Relaxed structures from a DFT study of interstitial Zr in Si (Fd-3m)

They can include metastable forms and reference structures, such as a clean host or a free molecule. Learned potentials proposed many of the starting structures, and made any amorphous part.

A periodic cell (Si256Zr, charge +2), relaxed in r2SCAN:
257
Lattice="-10.8885 10.8885 10.8885 10.8885 -10.8885 10.8885 10.8885 10.8885 -10.8885" pbc="T T T"
Si 9.509 6.788 -6.787
Si 6.788 9.509 -6.787
Si 8.157 8.157 -5.435
Si 10.871 10.871 -5.407
Si 13.689 8.07 -5.348
Si 8.07 13.69 -5.348
Si 9.521 4.077 -4.078
Si 6.796 6.797 -4.074
Si 9.509 9.509 -4.066
Si 12.227 6.77 -4.048
Si 6.77 12.227 -4.048
Si 10.89 2.72 -2.721
Si 8.166 5.442 -2.72
Si 13.616 5.425 -2.703
Si 5.442 8.167 -2.72
Si 10.889 8.164 -2.704
Si 2.72 10.89 -2.721
Si 8.164 10.89 -2.704
Si 5.425 13.616 -2.703
Si 9.529 1.361 -1.362
Si 14.969 1.365 -1.363
Si 6.807 4.081 -1.359
Si 12.246 4.073 -1.351
Si 4.081 6.808 -1.359
Si 9.522 6.801 -1.354
Si 1.36 9.529 -1.362
Si 6.8 9.522 -1.354
Si 4.073 12.246 -1.351
Si 1.365 14.97 -1.363
Si 2.777 2.778 -0.056
Si 10.889 0.003 0
Si 16.321 -0.002 0.002
Si 8.171 2.724 -0.001
Si 13.609 2.716 0.006
Si 10.89 5.443 0.002
Si 5.452 5.453 -0.005
Si 2.723 8.172 -0.001
Si 8.165 8.166 0.004
Si 0.002 10.889 0
Si 5.443 10.89 0.002
Si 10.886 10.886 0.006
Si 2.716 13.61 0.006
Si -0.002 16.322 0.002
Si 1.434 1.436 1.288
Si 9.531 -1.359 1.36
Si 14.962 -1.36 1.361
Si 6.815 1.361 1.361
Si 12.247 1.359 1.364
Si 17.691 1.367 1.356
Si 4.102 4.102 1.377
Si 9.529 4.084 1.361
Si 14.969 4.085 1.357
Si 1.361 6.816 1.361
Si 6.807 6.808 1.366
Si 12.249 6.805 1.362
Si -1.36 9.531 1.36
Si 4.084 9.529 1.361
Si 9.525 9.526 1.364
Si 1.358 12.248 1.364
Si 6.804 12.25 1.362
Si -1.361 14.962 1.361
Si 4.084 14.97 1.357
Si 1.366 17.692 1.356
Si 10.889 -2.721 2.72
Zr 0.006 0.007 2.715
Si 8.173 0 2.722
Si 13.604 -0.002 2.725
Si 19.016 -0.017 2.739
Si 5.468 2.735 2.721
Si 10.889 2.722 2.72
Si 16.321 2.721 2.724
Si 8.173 5.449 2.721
Si 13.61 5.443 2.721
Si 2.734 5.468 2.721
Si 0 8.173 2.722
Si 5.449 8.174 2.721
Si 10.89 8.168 2.722
Si -2.721 10.889 2.72
Si 2.721 10.889 2.72
Si 8.167 10.891 2.722
Si -0.003 13.605 2.725
Si 5.443 13.611 2.722
Si 2.72 16.322 2.724
Si -0.018 19.018 2.74
Si 2.876 -0.029 2.752
Si -0.029 2.877 2.751
Si 9.529 -4.08 4.079
Si 14.964 -4.088 4.089
Si 6.814 -1.36 4.083
Si 12.246 -1.363 4.085
Si 4.127 1.393 4.113
Si 9.531 1.362 4.082
Si 14.962 1.361 4.083
Si 1.392 4.128 4.113
Si 6.819 4.093 4.087
Si 12.249 4.081 4.078
Si -1.361 6.815 4.083
Si 4.093 6.82 4.087
Si 9.531 6.808 4.081
Si -4.081 9.53 4.079
Si 1.362 9.531 4.082
Si 6.808 9.532 4.081
Si -1.363 12.247 4.085
Si 4.08 12.25 4.078
Si -4.088 14.965 4.089
Si 1.361 14.962 4.083
Si 1.552 -1.434 4.157
Si -1.434 1.552 4.156
Si 10.889 -5.439 5.437
Si 16.33 -5.446 5.444
Si 8.172 -2.722 5.444
Si 13.606 -2.723 5.445
Si 10.889 0.003 5.443
Si 16.314 0.001 5.446
Si 8.171 2.72 5.443
Si 13.605 2.724 5.445
Si 5.446 5.446 5.442
Si 10.888 5.439 5.435
Si -2.722 8.172 5.444
Si 2.72 8.171 5.443
Si 8.166 8.167 5.439
Si 0.002 10.889 5.443
Si 5.439 10.889 5.435
Si -2.723 13.607 5.445
Si 2.723 13.606 5.445
Si 0.001 16.315 5.447
Si 5.468 0.003 5.454
Si 2.73 2.731 5.451
Si 0.002 5.469 5.455
Si 6.809 -4.081 6.803
Si 12.245 -4.081 6.803
Si 9.529 -1.357 6.803
Si 14.965 -1.366 6.81
Si 4.109 -1.343 6.83
Si 1.366 1.367 6.808
Si 6.82 1.365 6.817
Si 12.249 1.361 6.806
Si -1.343 4.11 6.83
Si 4.09 4.09 6.812
Si 9.534 4.078 6.8
Si 14.968 4.082 6.804
Si -4.081 6.809 6.803
Si 1.364 6.82 6.817
Si 6.807 6.808 6.802
Si 12.253 6.794 6.791
Si -1.357 9.53 6.803
Si 4.078 9.534 6.8
Si 9.528 9.528 6.796
Si -4.082 12.245 6.803
Si 1.36 12.249 6.806
Si 6.793 12.253 6.791
Si 4.081 14.969 6.804
Si 10.89 8.156 8.142
Si 8.156 10.891 8.142
Si 8.169 -5.442 8.165
Si 13.615 -5.436 8.158
Si 5.457 -2.727 8.18
Si 10.889 -2.715 8.162
Si 2.72 -0.001 8.177
Si 8.175 0 8.172
Si -0.002 2.721 8.177
Si 5.446 2.721 8.167
Si 10.889 2.722 8.168
Si 2.721 5.447 8.167
Si 8.161 5.431 8.153
Si 13.609 5.444 8.164
Si -2.728 5.458 8.18
Si -5.443 8.169 8.165
Si 0 8.176 8.172
Si 5.43 8.161 8.153
Si -2.716 10.89 8.162
Si 2.721 10.889 8.167
Si -5.436 13.615 8.158
Si 5.443 13.61 8.164
Si 6.798 -6.798 9.521
Si 12.234 -6.786 9.509
Si 4.081 -4.081 9.531
Si 9.523 -4.069 9.518
Si 1.361 -1.36 9.537
Si 6.811 -1.354 9.533
Si -1.361 1.361 9.537
Si 4.084 1.365 9.53
Si 9.532 1.361 9.53
Si -4.082 4.082 9.531
Si 1.365 4.085 9.53
Si 6.806 4.08 9.529
Si -6.799 6.799 9.521
Si -1.355 6.811 9.533
Si 4.08 6.807 9.529
Si 9.545 6.78 9.501
Si -4.069 9.523 9.518
Si 1.361 9.533 9.53
Si 6.78 9.546 9.501
Si -6.787 12.234 9.508
Si 10.858 10.859 10.734
Si 8.069 8.07 10.809
Si 8.16 -8.158 10.88
Si 5.443 -5.442 10.89
Si 10.889 -5.42 10.876
Si 2.723 -2.723 10.894
Si 8.167 -2.717 10.891
Si 5.443 0.001 10.889
Si -2.723 2.724 10.894
Si 2.716 2.716 10.89
Si 8.165 2.717 10.887
Si -5.442 5.444 10.89
Si 0 5.443 10.889
Si 5.424 5.425 10.883
Si -8.159 8.16 10.88
Si -2.718 8.168 10.891
Si 2.717 8.166 10.887
Si -5.421 10.89 10.876
Si 9.453 9.454 12.058
Si 9.497 -6.76 12.218
Si 6.793 -4.068 12.246
Si 4.08 -1.356 12.249
Si 6.804 1.361 12.25
Si -1.356 4.081 12.249
Si -4.069 6.794 12.246
Si 1.36 6.805 12.25
Si -6.761 9.498 12.218
Si 1.358 1.359 12.252
Si 4.072 4.073 12.253
Si 6.769 6.77 12.272
Si 8.156 -5.42 13.608
Si 5.439 -2.713 13.611
Si 2.721 0.003 13.61
Si 0.002 2.722 13.61
Si 5.443 2.72 13.609
Si -2.714 5.439 13.611
Si 2.719 5.443 13.609
Si 8.164 5.426 13.61
Si -5.42 8.156 13.608
Si 5.425 8.164 13.61
Si 6.78 -6.779 14.954
Si 4.078 -4.077 14.965
Si 1.362 -1.359 14.968
Si -1.36 1.362 14.968
Si 4.083 1.361 14.97
Si -4.078 4.078 14.965
Si 1.36 4.084 14.97
Si -6.78 6.78 14.954
Si 5.431 -5.431 16.338
Si 2.72 -2.721 16.328
Si 0 0 16.326
Si 5.449 0.002 16.326
Si -2.721 2.72 16.328
Si 2.723 2.724 16.327
Si -5.431 5.431 16.338
Si 4.092 -1.365 17.68
Si 1.361 1.362 17.683
Si -1.366 4.093 17.68
Si 4.081 4.081 17.692
Si 2.734 0.001 19.031
Si 0.001 2.735 19.031
Si 1.392 -1.391 20.371
Si -1.391 1.393 20.371

A periodic cell (Si256Zr, charge +2), relaxed in HSE06:
257
Lattice="-10.8781 10.8781 10.8781 10.8781 -10.8781 10.8781 10.8781 10.8781 -10.8781" pbc="T T T"
Si 9.5 6.782 -6.78
Si 6.782 9.5 -6.78
Si 8.149 8.149 -5.43
Si 10.86 10.86 -5.408
Si 13.677 8.058 -5.339
Si 8.058 13.677 -5.339
Si 6.79 6.79 -4.071
Si 9.5 9.5 -4.063
Si 12.214 6.761 -4.041
Si 6.761 12.215 -4.041
Si 10.88 2.717 -2.718
Si 8.158 5.437 -2.717
Si 13.603 5.419 -2.699
Si 5.437 8.159 -2.717
Si 10.879 8.157 -2.702
Si 2.717 10.88 -2.719
Si 8.156 10.879 -2.702
Si 5.418 13.603 -2.699
Si 9.52 1.359 -1.361
Si 14.955 1.363 -1.361
Si 6.801 4.077 -1.358
Si 4.077 6.801 -1.358
Si 9.512 6.794 -1.353
Si 1.359 9.52 -1.361
Si 6.794 9.513 -1.353
Si 1.363 14.956 -1.361
Si 12.234 4.068 -1.349
Si 4.068 12.235 -1.349
Si 2.776 2.777 -0.057
Si 10.878 0.002 0
Si 16.307 -0.002 0.003
Si 8.164 2.721 -0.001
Si 13.597 2.713 0.007
Si 5.447 5.447 -0.005
Si 10.88 5.438 0.002
Si 2.721 8.164 -0.001
Si 8.158 8.158 0.004
Si 0.002 10.878 0
Si 5.438 10.88 0.002
Si 10.875 10.875 0.006
Si 2.712 13.597 0.007
Si -0.002 16.307 0.003
Si 1.433 1.433 1.287
Si 9.522 -1.358 1.359
Si 14.947 -1.36 1.36
Si 6.809 1.36 1.36
Si 12.235 1.357 1.363
Si 17.675 1.364 1.356
Si 4.098 4.099 1.376
Si 9.52 4.08 1.36
Si 14.955 4.08 1.356
Si 1.36 6.81 1.36
Si 6.801 6.801 1.364
Si 12.237 6.798 1.361
Si -1.359 9.522 1.359
Si 4.08 9.52 1.36
Si 9.516 9.516 1.363
Si 1.356 12.235 1.363
Si 6.797 12.238 1.361
Si -1.36 14.947 1.36
Si 4.08 14.956 1.356
Si 1.363 17.675 1.356
Si 10.878 -2.719 2.717
Zr 0.009 0.009 2.71
Si 8.165 0 2.719
Si 13.591 -0.003 2.722
Si 19.005 -0.018 2.738
Si 5.463 2.732 2.718
Si 10.878 2.719 2.717
Si 16.307 2.716 2.722
Si 8.165 5.444 2.718
Si 13.597 5.437 2.719
Si 2.732 5.463 2.718
Si 0 8.165 2.72
Si 5.443 8.166 2.718
Si 10.88 8.159 2.719
Si -2.719 10.878 2.717
Si 2.719 10.878 2.717
Si 8.159 10.88 2.719
Si -0.003 13.591 2.722
Si 5.437 13.597 2.719
Si 2.716 16.307 2.722
Si -0.018 19.005 2.738
Si 2.874 -0.031 2.75
Si -0.032 2.874 2.75
Si 9.52 -4.077 4.075
Si 14.95 -4.084 4.085
Si 6.808 -1.359 4.079
Si 12.235 -1.362 4.081
Si 4.123 1.393 4.11
Si 9.522 1.361 4.078
Si 14.947 1.36 4.079
Si 1.392 4.124 4.11
Si 6.813 4.089 4.084
Si 12.238 4.076 4.074
Si -1.36 6.808 4.079
Si 4.089 6.813 4.084
Si 9.522 6.801 4.078
Si -4.077 9.52 4.075
Si 1.36 9.522 4.078
Si 6.801 9.522 4.078
Si -1.362 12.235 4.081
Si 4.076 12.238 4.074
Si 1.36 14.947 4.079
Si -4.084 14.951 4.085
Si 1.554 -1.434 4.154
Si -1.434 1.554 4.153
Si 8.163 -2.72 5.439
Si 13.593 -2.72 5.44
Si 5.462 0.001 5.449
Si 10.878 0.002 5.438
Si 16.299 0.001 5.441
Si 2.726 2.727 5.446
Si 8.162 2.717 5.438
Si 13.592 2.721 5.44
Si 5.44 5.44 5.437
Si 10.877 5.434 5.431
Si 0.001 5.462 5.449
Si -2.72 8.164 5.439
Si 2.716 8.163 5.438
Si 8.158 8.158 5.434
Si 13.594 8.16 5.435
Si 0.002 10.878 5.438
Si 5.433 10.878 5.431
Si -2.721 13.593 5.44
Si 2.72 13.592 5.44
Si 0.001 16.299 5.441
Si 6.802 -4.078 6.797
Si 12.233 -4.077 6.797
Si 9.52 -1.356 6.796
Si 14.95 -1.365 6.803
Si 4.105 -1.343 6.824
Si 1.363 1.363 6.8
Si 6.812 1.362 6.81
Si 12.237 1.359 6.8
Si -1.343 4.105 6.824
Si 4.085 4.086 6.806
Si 9.524 4.073 6.793
Si 14.953 4.077 6.798
Si -4.078 6.802 6.797
Si 1.362 6.813 6.81
Si 6.8 6.8 6.795
Si 12.24 6.787 6.785
Si -1.356 9.52 6.796
Si 4.073 9.524 6.793
Si 9.519 9.519 6.79
Si -4.078 12.233 6.797
Si 1.359 12.237 6.8
Si 6.787 12.241 6.785
Si -1.366 14.951 6.803
Si 4.077 14.954 6.798
Si 8.153 5.425 8.145
Si 10.879 8.149 8.135
Si 5.425 8.153 8.145
Si 8.149 10.88 8.135
Si 8.161 -5.438 8.157
Si 13.602 -5.431 8.15
Si 5.452 -2.725 8.172
Si 10.879 -2.713 8.154
Si 2.716 -0.002 8.168
Si 8.167 -0.001 8.164
Si -0.002 2.716 8.169
Si 5.441 2.718 8.159
Si 10.878 2.719 8.16
Si 2.718 5.441 8.159
Si 13.596 5.438 8.157
Si -2.725 5.452 8.172
Si -5.438 8.161 8.157
Si -0.001 8.167 8.164
Si -2.713 10.879 8.154
Si 2.719 10.878 8.16
Si -5.431 13.602 8.15
Si 5.438 13.596 8.157
Si 6.791 -6.792 9.512
Si 12.222 -6.78 9.499
Si 4.077 -4.078 9.522
Si 9.514 -4.065 9.509
Si 1.359 -1.36 9.528
Si 6.804 -1.354 9.524
Si -1.36 1.36 9.528
Si 4.08 1.363 9.52
Si 9.523 1.36 9.521
Si -4.078 4.078 9.522
Si 1.363 4.08 9.52
Si 6.8 4.075 9.52
Si -6.793 6.792 9.512
Si -1.354 6.805 9.524
Si 4.075 6.8 9.52
Si 9.535 6.773 9.493
Si -4.066 9.514 9.509
Si 1.359 9.523 9.521
Si 6.773 9.536 9.493
Si -6.78 12.222 9.499
Si 10.847 10.847 10.723
Si 8.058 8.058 10.799
Si 8.151 -8.152 10.871
Si 5.438 -5.437 10.88
Si 10.879 -5.415 10.866
Si 2.72 -2.721 10.883
Si 8.159 -2.715 10.881
Si 5.437 0 10.878
Si -2.721 2.721 10.883
Si 2.712 2.713 10.879
Si 8.157 2.714 10.877
Si -5.437 5.438 10.88
Si 0 5.437 10.878
Si 5.419 5.419 10.873
Si -8.152 8.151 10.871
Si -2.716 8.16 10.881
Si 2.714 8.157 10.877
Si -5.415 10.88 10.866
Si 9.444 9.444 12.044
Si 9.487 -6.754 12.205
Si 6.787 -4.065 12.235
Si 4.076 -1.355 12.238
Si 1.356 1.357 12.24
Si 6.797 1.359 12.238
Si -1.355 4.076 12.238
Si 4.068 4.068 12.241
Si -4.066 6.787 12.235
Si 1.359 6.798 12.238
Si -6.754 9.488 12.205
Si 6.761 6.761 12.261
Si 8.149 -5.416 13.596
Si 5.433 -2.711 13.598
Si 2.719 0.002 13.597
Si 0.002 2.719 13.597
Si 5.438 2.717 13.596
Si -2.711 5.433 13.598
Si 2.717 5.438 13.596
Si 8.156 5.421 13.597
Si -5.416 8.149 13.596
Si 5.421 8.157 13.597
Si 6.773 -6.773 14.94
Si -6.773 6.773 14.94
Si 4.073 -4.074 14.952
Si 1.36 -1.358 14.954
Si -1.359 1.361 14.954
Si 4.08 1.359 14.956
Si -4.074 4.073 14.952
Si 1.359 4.08 14.956
Si 5.425 -5.426 16.322
Si 0 0 16.31
Si 5.443 0.001 16.31
Si -2.719 2.717 16.313
Si 2.721 2.721 16.312
Si -5.426 5.425 16.322
Si 0.001 5.444 16.31
Si 5.437 5.437 16.317
Si 4.089 -1.364 17.663
Si 1.36 1.36 17.666
Si -1.365 4.089 17.663
Si 4.077 4.077 17.675
Si 2.732 0.001 19.013
Si 0.001 2.732 19.013
Si 1.393 -1.39 20.352
Si -1.391 1.393 20.352

A periodic cell (Si256Zr, charge +2, net moment 2 μB), relaxed in HSE06:
257
Lattice="-10.8781 10.8781 10.8781 10.8781 -10.8781 10.8781 10.8781 10.8781 -10.8781" pbc="T T T"
Si 8.279 10.88 -8.156
Si 6.914 9.465 -6.683
Si 8.231 8.075 -5.366
Si 5.441 10.879 -5.318
Si 6.78 6.772 -4.052
Si 12.241 6.8 -4.08
Si 9.539 9.533 -4.057
Si 4.094 14.979 -4.057
Si 4.054 9.493 -4.044
Si 6.827 12.266 -4.042
Si 5.439 2.717 -2.718
Si 10.877 2.718 -2.72
Si 2.721 5.438 -2.717
Si 8.163 5.425 -2.705
Si 13.599 5.44 -2.72
Si 5.439 8.151 -2.698
Si 10.888 8.153 -2.708
Si 2.712 10.879 -2.698
Si 8.167 10.877 -2.698
Si 5.438 13.606 -2.698
Si 2.714 16.328 -2.708
Si 4.08 1.359 -1.359
Si 9.511 1.363 -1.365
Si 1.363 4.078 -1.358
Si 6.794 4.073 -1.353
Si 12.232 4.086 -1.365
Si 9.516 6.8 -1.356
Si 1.361 14.956 -1.356
Si 4.075 6.791 -1.348
Si 1.351 9.514 -1.348
Si 6.799 9.518 -1.349
Si 4.079 12.238 -1.349
Si 5.438 0.001 0.002
Si 2.725 2.721 0
Si 8.155 2.716 0.003
Si 13.591 2.727 -0.005
Si 0.01 5.45 -0.004
Si 5.44 5.435 0.006
Si 10.877 5.441 0.002
Si 2.72 8.159 0.005
Si 8.16 8.157 0.006
Si -0.004 10.88 0.006
Si 5.437 10.876 0.007
Si 2.718 13.599 0.006
Si 8.153 13.592 0.004
Si 0.001 16.316 0.002
Si 12.218 1.375 1.342
Si 17.792 1.475 1.307
Si 14.932 4.114 1.336
Si -1.325 20.372 1.336
Si 4.082 -1.361 1.359
Si 9.508 -1.36 1.361
Si 1.37 1.36 1.361
Si 6.796 1.36 1.361
Si -1.339 4.1 1.375
Si 4.08 4.078 1.363
Si 9.512 4.083 1.356
Si 1.363 6.803 1.365
Si 6.798 6.799 1.362
Si 12.23 6.81 1.357
Si -1.361 9.52 1.363
Si 4.078 9.517 1.364
Si 9.517 9.521 1.362
Si 1.359 12.237 1.362
Si 6.796 12.235 1.364
Si -1.357 14.951 1.356
Si 4.082 14.956 1.362
Si 1.371 17.669 1.357
Si 5.438 -2.719 2.722
Si 2.726 -0.002 2.719
Si 8.152 0 2.72
Si 13.53 -0.024 2.696
Zr 16.31 -0.007 2.713
Si 0.02 2.728 2.719
Si 5.439 2.719 2.721
Si 10.862 2.721 2.722
Si 16.319 2.84 2.722
Si 2.725 5.443 2.719
Si 8.156 5.439 2.721
Si -2.711 5.46 2.719
Si 13.59 5.46 2.721
Si 0.004 8.165 2.719
Si 5.44 8.159 2.72
Si 10.874 8.164 2.722
Si -2.72 10.878 2.721
Si 2.72 10.879 2.72
Si 8.158 10.879 2.721
Si 0 13.595 2.721
Si 5.439 13.597 2.721
Si -2.718 16.301 2.722
Si 2.725 16.314 2.722
Si 0.021 19.029 2.721
Si 4.08 -4.08 4.079
Si 9.511 -4.085 4.084
Si 1.37 -1.36 4.08
Si 6.796 -1.359 4.08
Si 12.218 -1.378 4.096
Si -1.323 1.388 4.108
Si 4.082 1.357 4.078
Si 9.508 1.36 4.08
Si -4.052 4.116 4.108
Si 1.371 4.088 4.083
Si 6.798 4.079 4.078
Si 12.211 4.106 4.062
Si -1.352 6.81 4.083
Si 4.083 6.801 4.079
Si 9.512 6.804 4.076
Si 1.361 9.522 4.079
Si 6.799 9.519 4.077
Si -1.361 12.237 4.078
Si 4.08 12.238 4.077
Si 9.518 12.236 4.08
Si -4.08 14.947 4.08
Si 1.365 14.951 4.076
Si 6.796 14.957 4.08
Si -1.333 17.65 4.062
Si 14.903 1.474 4.195
Si 5.439 -5.439 5.438
Si 10.877 -5.44 5.439
Si 2.725 -2.721 5.441
Si 8.155 -2.718 5.437
Si 13.591 -2.726 5.447
Si 0.02 -0.001 5.449
Si 5.439 0.001 5.439
Si 10.862 0.001 5.442
Si 2.722 2.714 5.434
Si 8.153 2.721 5.441
Si 0.002 5.441 5.437
Si 5.438 5.437 5.436
Si -5.44 5.46 5.449
Si 10.864 5.452 5.445
Si -2.725 8.161 5.434
Si 2.719 8.158 5.434
Si 8.155 8.16 5.437
Si -5.439 10.878 5.439
Si -0.002 10.878 5.436
Si 5.439 10.878 5.433
Si -2.718 13.593 5.441
Si 2.721 13.594 5.437
Si -5.438 16.301 5.442
Si 0.013 16.304 5.445
Si -2.708 2.731 5.451
Si 13.514 2.792 5.512
Si 6.794 -4.074 6.793
Si 12.232 -4.085 6.806
Si 4.08 -1.357 6.798
Si 9.512 -1.365 6.803
Si 12.211 1.341 6.826
Si 1.371 1.362 6.808
Si 6.798 1.358 6.799
Si -1.35 4.089 6.809
Si 4.084 4.069 6.789
Si 9.515 4.078 6.798
Si -4.077 6.81 6.808
Si 1.361 6.8 6.795
Si 6.802 6.793 6.792
Si 12.239 6.802 6.798
Si -6.796 9.52 6.798
Si -1.37 9.523 6.789
Si 4.079 9.518 6.789
Si 9.521 9.513 6.793
Si -4.082 12.237 6.799
Si 1.354 12.241 6.792
Si 6.798 12.238 6.79
Si -6.804 14.951 6.803
Si -1.361 14.954 6.798
Si 4.074 14.961 6.793
Si 8.163 -5.426 8.146
Si 2.713 5.419 8.139
Si -0.02 8.152 8.139
Si 5.437 8.155 8.142
Si 2.716 10.876 8.142
Si 8.16 10.879 8.144
Si 5.44 13.599 8.144
Si 5.44 -2.714 8.156
Si 10.877 -2.718 8.161
Si 2.725 -0.001 8.163
Si 8.156 0 8.16
Si 0.002 2.717 8.162
Si 5.438 2.716 8.157
Si 10.864 2.724 8.173
Si -2.723 5.441 8.162
Si 8.157 5.438 8.158
Si -5.44 8.165 8.163
Si 10.879 8.16 8.158
Si -8.154 10.88 8.156
Si -2.724 10.878 8.157
Si 6.78 -6.772 9.492
Si 4.075 -4.068 9.511
Si 9.517 -4.076 9.52
Si 1.363 -1.355 9.523
Si 6.798 -1.359 9.519
Si -1.352 1.362 9.531
Si 4.083 1.358 9.521
Si 9.512 1.355 9.525
Si -4.077 4.088 9.53
Si 1.361 4.074 9.521
Si 6.802 4.072 9.513
Si -6.794 6.803 9.523
Si -1.365 6.8 9.521
Si 4.097 6.763 9.484
Si 9.525 6.793 9.513
Si -9.508 9.514 9.511
Si -4.081 9.522 9.521
Si 1.324 9.536 9.484
Si 6.814 9.5 9.5
Si 4.061 12.253 9.5
Si 8.231 -8.086 10.795
Si 2.611 8.05 10.77
Si 5.414 10.854 10.812
Si 5.44 -5.418 10.871
Si 2.72 -2.716 10.879
Si 8.16 -2.714 10.878
Si 0.004 -0.001 10.885
Si 5.44 0 10.88
Si 2.719 2.713 10.878
Si 8.155 2.716 10.881
Si -5.44 5.443 10.885
Si -0.02 5.419 10.872
Si 5.437 5.422 10.875
Si -8.155 8.159 10.879
Si -2.726 8.158 10.878
Si 8.166 8.153 10.873
Si -10.857 10.879 10.871
Si -0.018 10.876 10.875
Si 3.947 9.387 12.108
Si 6.799 -4.069 12.239
Si 4.078 -1.357 12.238
Si 1.361 1.358 12.243
Si 6.799 1.357 12.239
Si -1.37 4.069 12.244
Si 4.079 4.069 12.239
Si -4.081 6.801 12.242
Si 6.814 6.78 12.221
Si 1.324 6.764 12.256
Si 5.437 -2.713 13.597
Si 2.72 0 13.6
Si -0.002 2.715 13.598
Si 5.439 2.713 13.598
Si -2.724 5.437 13.598
Si 2.716 5.422 13.597
Si 5.414 8.092 13.574
Si -0.018 8.155 13.597
Si 4.079 -4.069 14.959
Si 1.359 -1.359 14.957
Si 6.796 -1.356 14.956
Si 4.08 1.357 14.958
Si 1.354 4.072 14.962
Si 4.061 6.78 14.974
Si 2.718 -2.714 16.319
Si 0 0 16.316
Si -2.718 2.721 16.313
Si 2.721 2.716 16.315
Si 1.365 1.355 17.672
Si -1.361 4.078 17.675
Si 0.013 2.724 19.024
Si -1.333 1.341 20.37
